Relaxed structures from a DFT study of Zr on N's site in free-standing monolayer ZrNCl (β)

They can include metastable forms and reference structures, such as a clean host or a free molecule. Learned potentials proposed many of the starting structures, and made any amorphous part.

A slab (Cl54N53Zr55, charge -1), relaxed in HSE06:
162
Lattice="16.2183 9.3637 0 -16.2183 9.3637 0 0 0 22" pbc="T T F"
Cl -0.074 2.123 7.719
Cl 3.677 2.128 7.72
Cl 1.803 17.576 7.728
Cl -3.544 2.048 7.829
Cl -9.002 5.22 7.773
Cl -5.367 5.173 7.772
Cl -1.747 5.161 7.84
Cl 5.353 5.16 7.84
Cl -7.222 8.305 7.775
Cl -3.599 8.312 7.76
Cl 0.02 8.317 7.781
Cl 3.585 8.317 7.781
Cl 7.204 8.312 7.76
Cl 10.827 8.305 7.775
Cl -9.069 11.411 7.829
Cl -5.431 11.434 7.764
Cl 9.036 11.434 7.764
Cl -1.802 11.472 7.76
Cl 1.802 11.499 7.764
Cl 5.407 11.472 7.76
Cl -7.246 14.537 7.772
Cl -3.611 14.583 7.773
Cl 0.002 14.627 7.822
Cl 3.603 14.626 7.821
Cl 1.802 5.031 7.92
Cl -10.941 8.398 7.897
Cl 14.546 8.398 7.898
Zr 1.802 1.063 9.104
Zr -3.57 4.145 9.61
Zr 7.175 4.145 9.61
Zr -8.978 7.263 9.618
Zr -5.377 7.263 9.582
Zr -1.799 7.296 9.593
Zr 1.803 7.278 9.649
Zr 5.404 7.296 9.593
Zr 8.982 7.263 9.581
Zr -7.215 10.379 9.592
Zr -3.605 10.403 9.567
Zr 0.003 10.429 9.575
Zr 3.602 10.429 9.575
Zr 7.21 10.403 9.567
Zr 10.82 10.379 9.592
Zr -5.438 13.504 9.578
Zr -1.818 13.537 9.586
Zr 1.802 13.54 9.6
Zr 5.423 13.537 9.586
Zr 9.043 13.504 9.578
Zr -3.636 16.626 9.619
Zr -1.781 1.045 9.717
Zr -12.62 7.296 9.705
Zr -10.832 10.409 9.717
Zr 0.007 16.659 9.706
Zr 0.075 4.184 9.762
Zr 3.529 4.183 9.761
N -7.161 6.212 10.024
N -3.585 6.22 10.035
N 7.189 6.22 10.034
N -10.777 6.25 10.048
N -0.029 6.295 10.044
N 3.634 6.294 10.044
N -5.398 9.347 10.014
N 9.003 9.347 10.014
N -1.796 9.393 10.012
N 1.803 9.42 10.016
N 5.402 9.393 10.012
N -7.236 12.459 10.031
N -3.623 12.485 10.011
N -0.005 12.521 10.026
N 3.61 12.521 10.026
N 7.228 12.485 10.011
N 10.84 12.458 10.032
N -5.452 15.575 10.024
N -1.836 15.614 10.048
N -1.771 3.102 10.099
N 5.375 3.102 10.099
N -9 9.325 10.052
N 12.605 9.325 10.052
N 1.802 15.629 10.088
N -16.021 9.46 10.299
N -12.812 9.46 10.298
N 1.802 2.737 10.379
N -5.372 7.274 11.734
N -1.814 7.325 11.747
N 5.419 7.325 11.747
N 8.977 7.274 11.734
N -7.174 10.384 11.742
N -3.609 10.406 11.72
N -0.021 10.447 11.727
N 3.626 10.447 11.727
N 7.214 10.406 11.72
N 10.779 10.383 11.742
N -5.432 13.494 11.729
N -1.835 13.501 11.736
N 5.44 13.501 11.736
N 9.037 13.494 11.73
N -3.618 4.166 11.761
N -8.917 7.218 11.771
N 1.803 7.439 11.772
N -10.634 10.412 11.814
N 14.238 10.412 11.814
N -8.996 13.53 11.761
N 1.802 13.514 11.752
N -0.061 16.473 11.81
N 3.666 16.473 11.809
N -3.697 16.582 11.771
N -0.153 4.275 11.861
N 3.756 4.274 11.861
Zr -14.416 10.344 11.897
Zr -1.848 3.137 12.239
Zr -10.717 6.187 12.224
Zr -7.142 6.203 12.189
Zr -3.578 6.251 12.194
Zr 0.031 6.338 12.201
Zr 3.575 6.338 12.2
Zr 7.182 6.25 12.194
Zr -8.919 9.301 12.225
Zr -5.38 9.348 12.176
Zr 8.984 9.348 12.176
Zr 12.523 9.301 12.225
Zr -1.805 9.388 12.174
Zr 5.41 9.388 12.174
Zr 1.803 9.455 12.18
Zr -10.766 12.501 12.239
Zr -7.214 12.461 12.189
Zr -3.63 12.466 12.174
Zr -0.017 12.498 12.185
Zr 3.623 12.498 12.185
Zr 7.235 12.466 12.174
Zr 10.819 12.461 12.189
Zr -1.896 15.55 12.224
Zr -5.471 15.566 12.189
Zr 1.802 15.558 12.23
Zr 1.802 3.695 12.359
Zr -12.118 9.07 12.388
Zr -0.496 18.434 12.389
Cl 0.157 1.976 13.846
Cl -12.772 11.34 13.847
Cl -14.416 8.436 13.87
Cl -5.4 5.19 14.006
Cl -7.126 8.301 14.014
Cl -3.603 8.345 13.998
Cl 7.208 8.345 13.998
Cl 10.73 8.3 14.014
Cl -0.029 8.407 14.004
Cl 3.634 8.407 14.004
Cl -5.399 11.427 13.994
Cl -1.824 11.449 13.992
Cl 5.429 11.449 13.992
Cl 9.004 11.427 13.994
Cl 1.803 11.472 14.004
Cl -3.661 14.494 14.012
Cl 3.62 14.51 14.05
Cl 7.266 14.494 14.012
Cl -7.214 14.554 14.005
Cl -1.859 5.244 14.064
Cl 5.463 5.245 14.063
Cl -8.955 11.443 14.056
Cl 12.559 11.443 14.056
Cl -0.015 14.51 14.05
Cl 1.802 5.487 14.222
Cl -10.582 8.171 14.281
Cl -2.033 17.533 14.28

A slab (Cl54N53Zr55, charge -1, net moment 2 μB), relaxed in HSE06:
162
Lattice="16.2183 9.3637 0 -16.2183 9.3637 0 0 0 22" pbc="T T F"
Cl -0.082 2.128 7.729
Cl -12.517 11.496 7.721
Cl 1.807 17.577 7.722
Cl -3.539 2.05 7.845
Cl -9.004 5.222 7.776
Cl -5.365 5.178 7.777
Cl -1.743 5.159 7.845
Cl 5.352 5.171 7.837
Cl 8.971 5.18 7.774
Cl -7.222 8.308 7.776
Cl -3.591 8.306 7.766
Cl 0.02 8.313 7.785
Cl 3.584 8.321 7.781
Cl 7.197 8.315 7.765
Cl 10.831 8.311 7.786
Cl -9.063 11.418 7.828
Cl -5.431 11.433 7.766
Cl 9.03 11.442 7.766
Cl -1.8 11.458 7.765
Cl 1.801 11.491 7.775
Cl 5.403 11.473 7.766
Cl -3.612 14.584 7.783
Cl 0 14.629 7.838
Cl 3.599 14.626 7.829
Cl 1.8 5.039 7.919
Cl -10.936 8.395 7.898
Cl 14.556 8.406 7.92
Zr 1.792 1.047 9.095
Zr -7.179 4.147 9.583
Zr -3.572 4.142 9.618
Zr 7.186 4.155 9.609
Zr -8.981 7.266 9.619
Zr -5.379 7.265 9.583
Zr -1.791 7.288 9.599
Zr 1.802 7.299 9.642
Zr 5.397 7.299 9.593
Zr 8.988 7.27 9.585
Zr 12.6 7.275 9.643
Zr -7.214 10.384 9.591
Zr -3.606 10.4 9.571
Zr 0 10.43 9.585
Zr 3.602 10.435 9.582
Zr 7.21 10.408 9.571
Zr 10.813 10.392 9.599
Zr -5.433 13.512 9.582
Zr -1.82 13.525 9.594
Zr 1.796 13.55 9.61
Zr 5.42 13.541 9.592
Zr 0.046 4.154 9.749
Zr 3.56 4.164 9.741
Zr -12.627 7.297 9.71
Zr -10.83 10.408 9.71
Zr -0.025 16.685 9.742
Zr 14.446 10.367 9.75
N -5.38 3.111 10.039
N -7.163 6.216 10.026
N -3.582 6.225 10.039
N 7.184 6.229 10.035
N 10.769 6.217 10.028
N -5.4 9.348 10.016
N 8.998 9.349 10.02
N -1.795 9.381 10.019
N 1.802 9.414 10.027
N 5.4 9.393 10.016
N -7.236 12.463 10.033
N -3.632 12.476 10.017
N 0 12.513 10.036
N 3.608 12.52 10.033
N 7.224 12.488 10.016
N -1.766 3.1 10.112
N 5.38 3.112 10.097
N -10.779 6.252 10.051
N -0.003 6.281 10.059
N 3.612 6.29 10.054
N -9.001 9.33 10.051
N 12.579 9.347 10.061
N -1.84 15.575 10.056
N 1.796 15.635 10.099
N 1.829 2.797 10.333
N -15.926 9.501 10.333
N -12.794 9.468 10.29
N -5.374 7.276 11.735
N 5.42 7.331 11.748
N 8.975 7.281 11.737
N -7.174 10.388 11.742
N -3.609 10.399 11.725
N -0.016 10.435 11.737
N 3.619 10.444 11.734
N 7.209 10.411 11.725
N -5.433 13.492 11.734
N -1.836 13.489 11.749
N 5.437 13.505 11.742
N 9.032 13.501 11.736
N -3.619 4.17 11.768
N 7.22 4.172 11.761
N 3.739 4.298 11.842
N -8.917 7.229 11.772
N 12.507 7.222 11.781
N -1.812 7.322 11.752
N 1.801 7.406 11.779
N -10.636 10.431 11.812
N 10.773 10.394 11.753
N 1.799 13.511 11.762
N -0.051 16.461 11.844
N 3.67 16.482 11.813
N -0.115 4.286 11.852
Zr -14.399 10.393 11.874
N 14.249 10.443 11.854
Zr -1.846 3.147 12.246
Zr 5.451 3.145 12.235
Zr -10.719 6.193 12.224
Zr -7.148 6.207 12.192
Zr 10.744 6.203 12.191
Zr -3.586 6.25 12.197
Zr 0.007 6.347 12.222
Zr 7.19 6.254 12.194
Zr 3.603 6.354 12.218
Zr -8.92 9.308 12.223
Zr -5.383 9.349 12.178
Zr 12.527 9.305 12.223
Zr -1.807 9.39 12.181
Zr 1.802 9.442 12.19
Zr 5.411 9.398 12.178
Zr 8.984 9.355 12.181
Zr -7.213 12.464 12.19
Zr -3.631 12.463 12.179
Zr -0.019 12.494 12.195
Zr 3.619 12.5 12.19
Zr 7.232 12.472 12.178
Zr 10.814 12.466 12.197
Zr -1.9 15.551 12.22
Zr 1.803 15.556 12.236
Zr 1.809 3.698 12.392
Zr -12.116 9.077 12.383
Zr -0.497 18.432 12.392
Cl 0.176 1.98 13.837
Cl -14.412 8.476 13.848
Cl -12.744 11.364 13.847
Cl -5.401 5.199 14.011
Cl 8.998 5.193 14.009
Cl -7.127 8.307 14.016
Cl -3.603 8.34 14.002
Cl 7.203 8.348 14.001
Cl 10.727 8.308 14.017
Cl -0.029 8.404 14.016
Cl 3.636 8.411 14.013
Cl -5.402 11.425 13.997
Cl -1.826 11.436 14.001
Cl 8.995 11.435 14.002
Cl 1.803 11.46 14.009
Cl 5.424 11.451 13.997
Cl -3.664 14.494 14.015
Cl 7.262 14.504 14.016
Cl -1.846 5.247 14.065
Cl 5.458 5.252 14.061
Cl -8.957 11.455 14.055
Cl 12.552 11.461 14.066
Cl -0.018 14.496 14.063
Cl 3.622 14.516 14.055
Cl 1.812 5.485 14.265
Cl -10.579 8.189 14.279
Cl -2.042 17.539 14.267

A slab (Cl54N53Zr55, charge -2, net moment 1 μB), relaxed in r2SCAN+rVV10:
162
Lattice="16.2167 9.3627 0 -16.2167 9.3627 0 0 0 22" pbc="T T F"
Cl -0.091 2.135 7.705
Cl 3.681 2.128 7.702
Cl -5.364 5.171 7.74
Cl 8.964 5.178 7.747
Cl -3.595 8.312 7.732
Cl 7.192 8.309 7.734
Cl 10.823 8.305 7.748
Cl -5.427 11.44 7.735
Cl 9.032 11.428 7.735
Cl -1.806 11.474 7.735
Cl 1.794 11.498 7.74
Cl 5.399 11.46 7.732
Cl -3.616 14.586 7.748
Cl 1.801 17.582 7.704
Cl -9.004 5.219 7.751
Cl -1.751 5.167 7.806
Cl 5.344 5.164 7.811
Cl -7.227 8.306 7.754
Cl 0.016 8.321 7.751
Cl 3.578 8.317 7.754
Cl -9.075 11.412 7.811
Cl 12.666 11.409 7.798
Cl -0.006 14.63 7.798
Cl 3.597 14.629 7.806
Cl 1.799 5.048 7.889
Cl -10.947 8.401 7.889
Cl 14.537 8.395 7.874
Zr 1.812 1.049 9.091
Zr -7.18 4.145 9.563
Zr -3.58 4.147 9.592
Zr 7.164 4.139 9.601
Zr -9.001 7.274 9.626
Zr -5.383 7.263 9.566
Zr -1.8 7.299 9.578
Zr 1.797 7.296 9.627
Zr 5.392 7.293 9.582
Zr 8.973 7.263 9.567
Zr 12.576 7.263 9.607
Zr -7.208 10.389 9.583
Zr -3.61 10.404 9.555
Zr -0.002 10.438 9.563
Zr 3.596 10.436 9.566
Zr 7.203 10.4 9.555
Zr 10.814 10.379 9.577
Zr -5.443 13.505 9.567
Zr -1.824 13.542 9.577
Zr 5.42 13.522 9.578
Zr 1.799 13.554 9.592
Zr -1.786 1.041 9.701
Zr 0.048 4.173 9.73
Zr 3.55 4.165 9.737
Zr -12.582 7.321 9.729
Zr -10.837 10.361 9.736
Zr 0.006 16.661 9.7
N -7.161 6.211 10.007
N -3.579 6.22 10.02
N 7.179 6.223 10.024
N 10.756 6.212 10.013
N -0.021 6.29 10.033
N 3.61 6.287 10.037
N -8.97 9.348 10.037
N -5.394 9.341 10.003
N 8.997 9.347 10.003
N 12.602 9.328 10.04
N -1.798 9.396 10.001
N 1.797 9.421 10.007
N 5.391 9.388 10.003
N -7.24 12.472 10.024
N -3.626 12.485 10.003
N -0.014 12.524 10.018
N 3.595 12.52 10.019
N 7.236 12.475 10.001
N 10.837 12.455 10.018
N -1.84 15.616 10.04
N 5.435 15.568 10.032
N -1.779 3.109 10.081
N 5.368 3.102 10.09
N 1.8 15.634 10.081
N 0.192 0.113 10.297
N 1.784 2.8 10.34
N -12.898 9.51 10.338
N -5.366 7.278 11.734
N -1.813 7.327 11.746
N 8.967 7.273 11.737
N -3.608 10.41 11.725
N 3.618 10.444 11.734
N 7.209 10.4 11.725
N 10.774 10.381 11.743
N -0.026 10.45 11.732
N -5.437 13.496 11.736
N -1.842 13.506 11.743
N 5.437 13.496 11.746
N 9.035 13.481 11.732
N -3.621 4.17 11.762
N 7.222 4.172 11.769
N -0.155 4.285 11.844
N 3.731 4.284 11.849
N -8.881 7.202 11.775
N 12.501 7.22 11.775
N 5.405 7.324 11.75
N 1.795 7.438 11.775
N -7.174 10.385 11.75
N 14.233 10.429 11.816
N -10.643 10.455 11.848
N 1.798 13.508 11.762
N -0.07 16.478 11.815
N 3.632 16.453 11.842
Zr 1.779 1.028 11.895
Zr -1.854 3.142 12.243
Zr -10.712 6.213 12.212
Zr -7.129 6.193 12.191
Zr 10.735 6.2 12.198
Zr -3.581 6.253 12.196
Zr 0.023 6.345 12.211
Zr 3.568 6.343 12.213
Zr 7.175 6.251 12.199
Zr -8.942 9.285 12.214
Zr 8.979 9.347 12.181
Zr 12.524 9.297 12.23
Zr -5.385 9.351 12.18
Zr -1.81 9.392 12.179
Zr 5.404 9.39 12.18
Zr 1.797 9.459 12.19
Zr -7.218 12.454 12.199
Zr -3.635 12.469 12.181
Zr -0.024 12.503 12.193
Zr 3.623 12.502 12.195
Zr 7.227 12.466 12.179
Zr 10.814 12.457 12.193
Zr -1.906 15.564 12.23
Zr 1.792 15.552 12.243
Zr 5.448 3.148 12.251
Zr 1.791 3.705 12.375
Zr -12.114 9.064 12.375
Zr 15.712 9.073 12.388
Cl 0.11 2.007 13.884
Cl 3.451 1.994 13.875
Cl -14.426 8.456 13.885
Cl -5.39 5.186 14.028
Cl 8.994 5.195 14.029
Cl -7.126 8.301 14.028
Cl -3.6 8.344 14.016
Cl 7.198 8.341 14.017
Cl 10.723 8.302 14.035
Cl -0.034 8.41 14.025
Cl 3.624 8.408 14.027
Cl -5.397 11.43 14.017
Cl 5.425 11.44 14.016
Cl 9.001 11.422 14.012
Cl -1.827 11.451 14.012
Cl 1.794 11.469 14.028
Cl -3.668 14.501 14.035
Cl 7.264 14.494 14.026
Cl -1.851 5.247 14.078
Cl 5.438 5.25 14.082
Cl 12.556 11.443 14.074
Cl -8.953 11.451 14.082
Cl -0.031 14.518 14.074
Cl 3.617 14.503 14.078
Cl 1.789 5.481 14.265
Cl -10.578 8.175 14.267
Cl 14.177 8.188 14.298

A slab (Cl54N53Zr55, charge -2, net moment 3 μB), relaxed in r2SCAN+rVV10:
162
Lattice="16.2167 9.3627 0 -16.2167 9.3627 0 0 0 22" pbc="T T F"
Cl -0.099 2.14 7.709
Cl 3.698 2.14 7.709
Cl -3.594 8.313 7.743
Cl 7.192 8.312 7.743
Cl -5.426 11.442 7.743
Cl 9.025 11.443 7.743
Cl -1.799 11.465 7.743
Cl 5.398 11.465 7.743
Cl 1.8 17.577 7.71
Cl -3.549 2.057 7.819
Cl -9.011 5.229 7.762
Cl -5.372 5.184 7.756
Cl -1.752 5.169 7.819
Cl 5.35 5.168 7.819
Cl 8.969 5.183 7.755
Cl -7.23 8.314 7.762
Cl 0.018 8.316 7.762
Cl 3.581 8.315 7.761
Cl 10.828 8.314 7.762
Cl -9.069 11.418 7.819
Cl 1.8 11.491 7.755
Cl -3.606 14.591 7.761
Cl 0.004 14.633 7.819
Cl 3.598 14.633 7.819
Cl 1.8 5.053 7.898
Cl -10.946 8.402 7.899
Cl 14.544 8.402 7.898
Zr 1.799 1.044 9.085
Zr 7.18 4.149 9.609
Zr -7.186 4.154 9.578
Zr -3.581 4.15 9.609
Zr -8.999 7.279 9.632
Zr -5.386 7.271 9.578
Zr -1.797 7.295 9.589
Zr 1.8 7.3 9.632
Zr 5.396 7.295 9.589
Zr 8.985 7.27 9.577
Zr 12.599 7.279 9.632
Zr -7.205 10.396 9.589
Zr -3.606 10.407 9.565
Zr 0 10.434 9.577
Zr 3.599 10.433 9.577
Zr 7.205 10.406 9.565
Zr 10.804 10.396 9.589
Zr -5.432 13.516 9.577
Zr -1.815 13.53 9.589
Zr 5.415 13.529 9.589
Zr 1.8 13.558 9.609
Zr 0.036 4.159 9.735
Zr 3.562 4.158 9.735
Zr -12.602 7.323 9.736
Zr -10.839 10.376 9.736
Zr 14.437 10.376 9.736
Zr -0.016 16.686 9.735
N -5.384 3.113 10.032
N -7.173 6.224 10.023
N -3.585 6.231 10.032
N 7.183 6.229 10.031
N 10.771 6.224 10.022
N -5.394 9.349 10.012
N 8.992 9.349 10.012
N -1.796 9.388 10.012
N 1.8 9.41 10.022
N 5.395 9.387 10.012
N -7.233 12.476 10.032
N -3.628 12.484 10.012
N 0.001 12.514 10.031
N 3.6 12.514 10.032
N 7.227 12.484 10.012
N -1.777 3.109 10.101
N 5.376 3.107 10.101
N -0.008 6.283 10.052
N 3.607 6.283 10.052
N -8.977 9.353 10.054
N 12.575 9.353 10.052
N -1.834 15.585 10.052
N 1.801 15.641 10.102
N 5.432 15.585 10.054
N 0.254 0.151 10.321
N 1.8 2.829 10.32
N -12.873 9.515 10.322
N -5.376 7.283 11.747
N 8.974 7.282 11.746
N -3.605 10.407 11.736
N -0.016 10.437 11.746
N 3.615 10.436 11.746
N 7.205 10.406 11.736
N -5.427 13.501 11.746
N 9.026 13.501 11.747
N -3.626 4.176 11.777
N 7.225 4.176 11.778
N -8.913 7.229 11.79
N 12.51 7.227 11.789
N -1.815 7.327 11.759
N 5.414 7.327 11.759
N 1.8 7.403 11.788
N -7.168 10.396 11.76
N 10.767 10.395 11.759
N -1.834 13.497 11.759
N 1.8 13.505 11.778
N 5.434 13.497 11.76
Zr 1.797 1.046 11.865
N -0.121 4.292 11.853
N 3.722 4.291 11.853
N -10.644 10.444 11.855
N 14.243 10.446 11.853
N -0.052 16.482 11.854
N 3.654 16.484 11.855
Zr -10.719 6.19 12.23
Zr -7.146 6.208 12.202
Zr 10.744 6.208 12.202
Zr -3.591 6.256 12.205
Zr 7.19 6.256 12.205
Zr 0.001 6.354 12.229
Zr 3.599 6.354 12.229
Zr -8.917 9.312 12.23
Zr 12.518 9.31 12.229
Zr -5.379 9.356 12.19
Zr -1.808 9.396 12.19
Zr 1.799 9.442 12.202
Zr 5.408 9.395 12.19
Zr 8.98 9.355 12.19
Zr -7.207 12.469 12.205
Zr -3.629 12.469 12.19
Zr -0.019 12.496 12.205
Zr 3.618 12.494 12.206
Zr 7.229 12.468 12.19
Zr 10.807 12.469 12.205
Zr -1.899 15.556 12.229
Zr -1.853 3.152 12.252
Zr 5.453 3.153 12.252
Zr 1.8 15.551 12.252
Zr 1.8 3.701 12.405
Zr -12.119 9.08 12.41
Zr 15.716 9.077 12.406
Cl 0.135 2.006 13.874
Cl 3.462 2.003 13.875
Cl -14.416 8.488 13.875
Cl -5.399 5.2 14.038
Cl 8.998 5.2 14.038
Cl -7.127 8.311 14.042
Cl -3.6 8.344 14.027
Cl 7.2 8.344 14.027
Cl 10.726 8.311 14.042
Cl -0.031 8.405 14.041
Cl 3.63 8.405 14.041
Cl -5.394 11.433 14.027
Cl -1.822 11.443 14.027
Cl 5.422 11.442 14.027
Cl 8.994 11.433 14.027
Cl 1.8 11.458 14.038
Cl -3.66 14.503 14.041
Cl 7.26 14.504 14.042
Cl 5.444 5.249 14.088
Cl -1.844 5.251 14.087
Cl -8.952 11.458 14.088
Cl 12.552 11.459 14.087
Cl -0.02 14.511 14.088
Cl 3.621 14.511 14.088
Cl 1.8 5.477 14.29
Cl -10.577 8.19 14.289
Cl 14.177 8.19 14.291

A slab (Cl54N53Zr55, charge -2, net moment 1 μB), relaxed in r2SCAN+rVV10:
162
Lattice="16.2167 9.3627 0 -16.2167 9.3627 0 0 0 22" pbc="T T F"
Cl -0.314 1.968 7.465
Cl -12.299 11.329 7.456
Cl 1.801 17.401 7.645
Cl 1.806 5.492 7.689
Cl -5.419 5.199 7.931
Cl -1.82 5.197 7.866
Cl 5.425 5.199 7.867
Cl -7.233 8.322 7.94
Cl -3.603 8.326 7.928
Cl 7.206 8.327 7.929
Cl 10.835 8.321 7.945
Cl -0.02 8.364 7.916
Cl 3.627 8.366 7.914
Cl -8.981 11.422 7.938
Cl 12.583 11.42 7.939
Cl -5.395 11.45 7.943
Cl -1.795 11.467 7.946
Cl 1.802 11.475 7.947
Cl 5.398 11.468 7.949
Cl 8.997 11.45 7.941
Cl -7.196 14.561 7.929
Cl -9.043 5.23 7.962
Cl -10.889 8.338 7.996
Cl -3.573 14.592 7.963
Cl 0.003 14.592 7.984
Cl 3.6 14.595 7.981
Cl -1.725 17.7 7.994
Zr -14.413 10.395 8.624
N 1.805 3.116 9.277
Zr 0.033 4.142 9.558
Zr 3.572 4.145 9.561
Zr -3.586 4.143 9.737
Zr -1.784 7.262 9.732
Zr 1.806 7.291 9.678
Zr 5.386 7.272 9.733
Zr -9.023 13.505 9.736
Zr -1.722 1.031 9.781
Zr -9.025 7.296 9.789
Zr -5.407 7.278 9.756
Zr 9.008 7.273 9.757
Zr 12.633 7.295 9.792
Zr -12.657 7.41 9.843
Zr -10.891 10.402 9.774
Zr -7.22 10.391 9.763
Zr -3.593 10.411 9.765
Zr -0.004 10.419 9.757
Zr 3.603 10.415 9.758
Zr 7.203 10.414 9.765
Zr 10.821 10.396 9.764
Zr -5.409 13.524 9.772
Zr 9.009 13.52 9.772
Zr -1.782 13.556 9.786
Zr 1.803 13.575 9.781
Zr 5.381 13.562 9.785
Zr 0.036 16.777 9.848
N -1.755 3.093 10.125
N 5.359 3.101 10.127
N 0.047 6.171 10.124
N 3.568 6.167 10.129
N 0.305 0.278 10.202
N -5.387 3.118 10.195
N -7.218 6.239 10.206
N -3.593 6.24 10.166
N 7.185 6.238 10.167
N -10.855 6.298 10.232
N -1.799 9.336 10.19
N 5.41 9.348 10.192
N -9.052 9.379 10.211
N -5.394 9.362 10.193
N 1.796 9.366 10.178
N 9 9.352 10.195
N 12.645 9.38 10.211
N -12.914 9.645 10.194
N -7.224 12.474 10.195
N -3.599 12.504 10.21
N 0.021 12.503 10.214
N 3.587 12.496 10.214
N 7.191 12.508 10.21
N -5.394 15.608 10.208
N -1.756 15.65 10.234
N 1.799 15.688 10.227
Zr 1.797 1.909 11.058
N 0.311 3.897 11.827
N 3.313 3.917 11.835
N -3.539 4.118 11.885
N 7.13 4.12 11.885
N -7.199 4.161 11.931
N -1.74 7.238 11.88
N 1.796 7.225 11.868
N 5.352 7.231 11.882
N -9.007 7.276 11.945
N -5.366 7.265 11.912
N 8.973 7.273 11.914
N -10.831 10.377 11.938
N -7.209 10.401 11.921
N -3.592 10.385 11.924
N 0.021 10.407 11.915
N 3.587 10.417 11.915
N 7.186 10.387 11.924
N 10.816 10.396 11.922
N 14.434 10.385 11.945
N -5.413 13.513 11.932
N -1.801 13.554 11.943
N 1.796 13.57 11.937
N 5.408 13.55 11.942
N -3.617 16.635 11.947
N -12.617 7.381 11.961
N 0.008 16.732 11.966
Zr 0.05 6.121 12.249
Zr -5.376 3.116 12.349
Zr -1.687 3.093 12.278
Zr 5.288 3.087 12.284
Zr 3.549 6.132 12.256
Zr -3.558 6.208 12.317
Zr 7.168 6.209 12.32
Zr -1.772 9.339 12.343
Zr 1.804 9.334 12.336
Zr 5.374 9.337 12.344
Zr -7.241 12.482 12.349
Zr -7.187 6.24 12.363
Zr 10.788 6.234 12.364
Zr -10.819 6.27 12.383
Zr -9.004 9.364 12.371
Zr -5.395 9.352 12.352
Zr 8.997 9.358 12.353
Zr 12.611 9.362 12.371
Zr -3.6 12.479 12.366
Zr 0.002 12.498 12.368
Zr 3.598 12.504 12.368
Zr 7.207 12.482 12.367
Zr -1.798 15.633 12.385
Zr 1.805 15.662 12.385
Zr -0.011 0.041 12.537
Zr -12.607 9.41 12.536
Zr 1.795 3.133 13.316
Cl -1.672 5.121 14.099
Cl 5.279 5.125 14.096
Cl 0.012 8.299 14.135
Cl 3.592 8.299 14.137
Cl -3.589 2.086 14.162
Cl -8.993 5.198 14.195
Cl -5.343 5.184 14.168
Cl 8.945 5.182 14.171
Cl -7.175 8.314 14.189
Cl -3.55 8.276 14.157
Cl 7.154 8.28 14.159
Cl 10.776 8.313 14.188
Cl -9.026 11.447 14.162
Cl -5.407 11.429 14.181
Cl -1.79 11.435 14.184
Cl 1.802 11.449 14.177
Cl 5.392 11.438 14.181
Cl 9.008 11.432 14.184
Cl -3.623 14.557 14.196
Cl 0.006 14.603 14.202
Cl 3.598 14.607 14.203
Cl -10.767 8.316 14.257
Cl 14.368 8.314 14.26
Cl -14.415 8.382 14.295
Cl 1.802 5.464 14.405
Cl -0.164 1.991 14.544
Cl -12.447 11.357 14.538
